Relaxed structures: C2/m HgCdO2(100) on P42/mnm SnO2(110)

2 cells of HgCdO2(100) on 2 of SnO2(110), with [001] along [001]; the film is strained by −0.9% and −3.0% in the plane and +2.5% along its normal. The learned potential PET-MAD placed the film on the substrate, for up to three pairs of terminations. DFT then relaxed up to 6 Å on each side of the interface, with the rest of the substrate held and the rest of the film rigid, and the same atoms of each slab alone.

The strained slab of C2/m HgCdO2(100) alone (16 Cd, 16 Hg and 32 O atoms), relaxed in r2SCAN+rVV10:
64
Lattice="6.4097 0 0 0 6.7203 0 0 0 35.84" pbc="T T F"
O 6.296 0.514 6.859
O 6.296 3.874 6.859
Hg 4.445 0.514 7.51
Hg 4.445 3.874 7.51
Cd 1.112 2.194 7.594
Cd 1.112 5.554 7.594
O 2.562 0.514 8.141
O 2.562 3.874 8.141
O 0.634 2.194 9.813
O 0.634 5.555 9.813
Cd 2.019 0.509 10.456
Hg 5.213 2.19 10.531
Cd 2.018 3.869 10.456
Hg 5.213 5.55 10.531
O 3.367 2.187 11.225
O 3.367 5.547 11.225
O 1.296 0.602 12.652
O 1.296 3.962 12.652
Hg 5.904 0.459 13.441
Cd 2.696 2.142 13.441
Hg 5.904 3.819 13.441
Cd 2.696 5.502 13.441
O 4.1 0.318 14.229
O 4.1 3.678 14.229
O 2.041 2.282 15.64
O 2.041 5.642 15.64
Cd 3.442 0.462 16.429
Hg 0.239 2.139 16.43
Cd 3.442 3.822 16.429
Hg 0.239 5.5 16.43
O 4.845 1.998 17.217
O 4.845 5.359 17.217
O 2.787 0.602 18.628
O 2.787 3.962 18.628
Hg 0.984 0.459 19.418
Cd 4.187 2.142 19.417
Hg 0.984 3.819 19.418
Cd 4.187 5.502 19.417
O 5.59 0.318 20.205
O 5.59 3.678 20.205
O 3.532 2.282 21.616
O 3.532 5.642 21.616
Cd 4.932 0.462 22.405
Hg 1.73 2.139 22.406
Cd 4.932 3.822 22.405
Hg 1.73 5.5 22.406
O 6.335 1.998 23.193
O 6.335 5.359 23.193
O 4.266 0.418 24.622
O 4.266 3.778 24.622
Hg 2.429 0.413 25.317
Hg 2.429 3.773 25.317
Cd 5.62 2.093 25.391
Cd 5.62 5.453 25.391
O 0.601 0.405 26.027
O 0.601 3.765 26.027
O 5.088 2.089 27.703
O 5.088 5.449 27.703
Cd 0.131 0.408 28.249
Cd 0.131 3.768 28.249
Hg 3.217 2.093 28.344
Hg 3.217 5.453 28.344
O 1.362 2.087 28.974
O 1.362 5.447 28.974
